Relaxed structures: Cmc21 ZrGeTe4(010) on Fm-3m Li3Sb(110)

2 cells of ZrGeTe4(010) on 3 of Li3Sb(110), with [100] along [1-1-2]; the film is strained by +1.9% and +0.0% in the plane and −0.7% along its normal. The learned potential PET-MAD placed the film on the substrate, for up to three pairs of terminations. DFT then relaxed up to 6 Å on each side of the interface, with the rest of the substrate held and the rest of the film rigid, and the same atoms of each slab alone.

The interface (12 Ge, 90 Li, 30 Sb, 48 Te and 12 Zr atoms), relaxed in r2SCAN+rVV10:
192
Lattice="4.6144 6.5257 0 -9.2287 6.5257 0 0 0 60.48" pbc="T T F"
Li 0.006 1.407 7.109
Li -4.608 5.12 7.116
Li 0.006 5.12 7.116
Li -4.608 7.933 7.109
Li 0.006 7.933 7.109
Li -4.608 11.645 7.116
Sb -6.916 6.53 7.169
Sb -2.302 6.53 7.169
Sb 2.312 6.53 7.169
Li -2.3 3.261 7.439
Li -6.914 9.786 7.439
Li -2.3 9.786 7.439
Sb -4.613 3.265 9.343
Sb 0.001 3.265 9.343
Sb -4.613 9.79 9.343
Li -6.921 4.956 9.468
Li -2.307 4.956 9.468
Li 2.308 4.956 9.468
Li -4.617 6.526 9.451
Li -0.003 6.526 9.451
Li 4.611 6.526 9.451
Li -6.92 8.098 9.47
Li -2.306 8.098 9.47
Li 2.308 8.098 9.47
Li 0 1.631 11.735
Li -2.307 3.263 11.735
Li 2.307 3.263 11.735
Li -4.614 4.894 11.735
Li 0 4.894 11.735
Sb -6.921 6.526 11.735
Sb -2.307 6.526 11.735
Sb 2.307 6.526 11.735
Li -4.614 8.157 11.735
Li 0 8.157 11.735
Li -2.307 9.789 11.735
Li -4.614 11.42 11.735
Li 0 0 14.042
Li -2.307 1.631 14.042
Sb -4.614 3.263 14.042
Sb 0 3.263 14.042
Li -6.921 4.894 14.042
Li -2.307 4.894 14.042
Li 2.307 4.894 14.042
Li -4.614 6.526 14.042
Li 0 6.526 14.042
Li -6.921 8.157 14.042
Li -2.307 8.157 14.042
Sb -4.614 9.789 14.042
Li 0 1.631 16.349
Li -2.307 3.263 16.349
Li 2.307 3.263 16.349
Li -4.614 4.894 16.349
Li 0 4.894 16.349
Sb -6.921 6.526 16.349
Sb -2.307 6.526 16.349
Sb 2.307 6.526 16.349
Li -4.614 8.157 16.349
Li 0 8.157 16.349
Li -2.307 9.789 16.349
Li -4.614 11.42 16.349
Li 0 0 18.656
Li -2.307 1.631 18.656
Sb -4.614 3.263 18.656
Sb 0 3.263 18.656
Li -6.921 4.894 18.656
Li -2.307 4.894 18.656
Li 2.307 4.894 18.656
Li -4.614 6.526 18.656
Li 0 6.526 18.656
Li -6.921 8.157 18.656
Li -2.307 8.157 18.656
Sb -4.614 9.789 18.656
Li 0 1.631 20.963
Li -2.307 3.263 20.963
Li 2.307 3.263 20.963
Li -4.614 4.894 20.963
Li 0 4.894 20.963
Sb -6.921 6.526 20.963
Sb -2.307 6.526 20.963
Sb 2.307 6.526 20.963
Li -4.614 8.157 20.963
Li 0 8.157 20.963
Li -2.307 9.789 20.963
Li -4.614 11.42 20.963
Li 0 0 23.271
Li -2.307 1.631 23.271
Sb -4.614 3.263 23.271
Sb 0 3.263 23.271
Li -6.921 4.894 23.271
Li -2.307 4.894 23.271
Li 2.307 4.894 23.271
Li -4.614 6.526 23.271
Li 0 6.526 23.271
Li -6.921 8.157 23.271
Li -2.307 8.157 23.271
Sb -4.614 9.789 23.271
Li -2.371 3.162 25.302
Li -4.619 4.95 25.404
Li -0.047 4.898 25.515
Sb -2.369 6.574 25.547
Li -4.58 11.275 25.485
Li 0.156 1.742 25.618
Sb 2.336 6.649 25.625
Li -0.082 8.174 25.586
Li -4.881 8.265 25.577
Sb -6.951 6.358 25.854
Li -2.47 9.527 26.181
Li 2.323 4.201 26.779
Li -2.327 4.75 27.458
Li -4.782 12.674 27.625
Sb -4.75 3.495 27.744
Li -2.176 1.853 27.775
Li 0.327 6.265 27.844
Li -4.434 6.623 27.781
Li -6.96 8.231 27.851
Sb -4.668 9.761 28.028
Sb 0.038 3.402 28.056
Li -2.381 11.226 28.766
Li -2.327 8.505 29.144
Li 2.524 3.807 29.841
Te 0.76 8.274 29.845
Te -1.863 5.271 29.936
Te -3.984 6.789 31.306
Te -1.76 10.12 31.495
Te -0.899 2.181 31.699
Te 1.384 5.483 31.727
Zr -3.461 3.93 32.067
Zr -1.143 7.284 32.072
Te -7.364 6.766 33.293
Te -5.076 10.008 33.284
Ge 0.506 3.599 33.486
Ge 2.877 6.896 33.478
Ge -5.263 5.238 34.045
Ge -2.945 8.524 34.037
Te -1.641 5.135 34.107
Te 0.691 8.371 34.142
Zr -6.905 8.879 35.331
Zr -4.603 12.138 35.312
Te -4.437 7.112 35.833
Te -2.13 10.375 35.833
Te -0.526 1.918 36.175
Te 1.781 5.181 36.175
Te -7.789 7.059 37.487
Te -5.482 10.321 37.487
Te -3.171 3.801 38.073
Te -0.864 7.063 38.073
Te -5.154 5.166 39.383
Te -2.847 8.429 39.383
Te 0.185 3.856 39.729
Te 2.492 7.119 39.729
Zr -2.3 5.622 40.253
Zr 0.007 8.885 40.253
Te -6.218 8.384 41.343
Te -3.911 11.646 41.343
Ge -0.649 1.991 41.482
Ge 1.658 5.253 41.482
Ge -4.12 6.875 42.149
Ge -1.813 10.138 42.149
Te -2.757 3.49 42.287
Te -0.45 6.753 42.287
Zr -8.068 7.256 43.376
Zr -5.761 10.519 43.376
Te -5.591 5.481 43.902
Te -3.284 8.744 43.902
Te 0.627 3.549 44.244
Te 2.935 6.812 44.244
Te -6.636 8.69 45.556
Te -4.328 11.953 45.556
Te -2.018 5.432 46.142
Te 0.289 8.695 46.142
Te -4 6.798 47.452
Te -1.693 10.061 47.452
Te -0.969 2.225 47.798
Te 1.339 5.488 47.798
Zr -3.453 3.991 48.322
Zr -1.146 7.254 48.322
Te -7.358 6.749 49.372
Te -5.051 10.012 49.372
Ge 0.515 3.624 49.537
Ge 2.822 6.887 49.537
Ge -5.253 5.254 50.197
Ge -2.945 8.516 50.197
Te -1.588 5.116 50.35
Te 0.719 8.379 50.35
Zr -6.926 8.889 51.401
Zr -4.619 12.152 51.401
Te -4.412 7.106 51.945
Te -2.105 10.369 51.945
Te -0.526 1.915 52.309
Te 1.781 5.177 52.309
Te -7.747 7.025 53.519
Te -5.44 10.288 53.519

The strained slab of Cmc21 ZrGeTe4(010) alone (12 Ge, 48 Te and 12 Zr atoms), relaxed in r2SCAN+rVV10:
72
Lattice="4.6144 6.5257 0 -9.2287 6.5257 0 0 0 38.4" pbc="T T F"
Te -2.008 5.427 7.452
Te 0.299 8.69 7.452
Te -4 6.832 8.675
Te -1.693 10.095 8.675
Te -0.982 2.257 9.038
Te 1.325 5.519 9.038
Zr -3.482 4.021 9.603
Zr -1.175 7.284 9.603
Te -7.38 6.783 10.654
Te -5.073 10.046 10.654
Ge 0.509 3.65 10.792
Ge 2.817 6.913 10.792
Ge -5.274 5.282 11.463
Ge -2.967 8.545 11.463
Te -1.601 5.139 11.624
Te 0.706 8.402 11.624
Zr -6.936 8.919 12.682
Zr -4.629 12.181 12.682
Te -4.453 7.146 13.21
Te -2.146 10.409 13.21
Te -0.542 1.952 13.553
Te 1.766 5.215 13.553
Te -7.805 7.092 14.865
Te -5.497 10.355 14.865
Te -3.187 3.835 15.45
Te -0.88 7.097 15.45
Te -5.169 5.2 16.761
Te -2.862 8.463 16.761
Te 0.17 3.89 17.107
Te 2.477 7.153 17.107
Zr -2.315 5.656 17.63
Zr -0.008 8.919 17.63
Te -6.234 8.418 18.721
Te -3.927 11.68 18.721
Ge -0.664 2.025 18.859
Ge 1.643 5.287 18.859
Ge -4.136 6.909 19.527
Ge -1.829 10.172 19.527
Te -2.772 3.524 19.664
Te -0.465 6.787 19.664
Zr -8.084 7.29 20.753
Zr -5.776 10.553 20.753
Te -5.606 5.515 21.279
Te -3.299 8.777 21.279
Te 0.612 3.583 21.622
Te 2.919 6.846 21.622
Te -6.651 8.724 22.933
Te -4.344 11.987 22.933
Te -2.033 5.466 23.519
Te 0.274 8.729 23.519
Te -4.016 6.832 24.83
Te -1.709 10.095 24.83
Te -0.984 2.259 25.176
Te 1.323 5.522 25.176
Zr -3.469 4.025 25.699
Zr -1.162 7.288 25.699
Te -7.374 6.783 26.749
Te -5.067 10.046 26.749
Ge 0.499 3.658 26.915
Ge 2.806 6.921 26.915
Ge -5.268 5.287 27.574
Ge -2.961 8.55 27.574
Te -1.604 5.15 27.727
Te 0.704 8.413 27.727
Zr -6.941 8.923 28.778
Zr -4.634 12.186 28.778
Te -4.427 7.14 29.323
Te -2.12 10.403 29.323
Te -0.541 1.948 29.686
Te 1.766 5.211 29.686
Te -7.763 7.059 30.897
Te -5.455 10.322 30.897
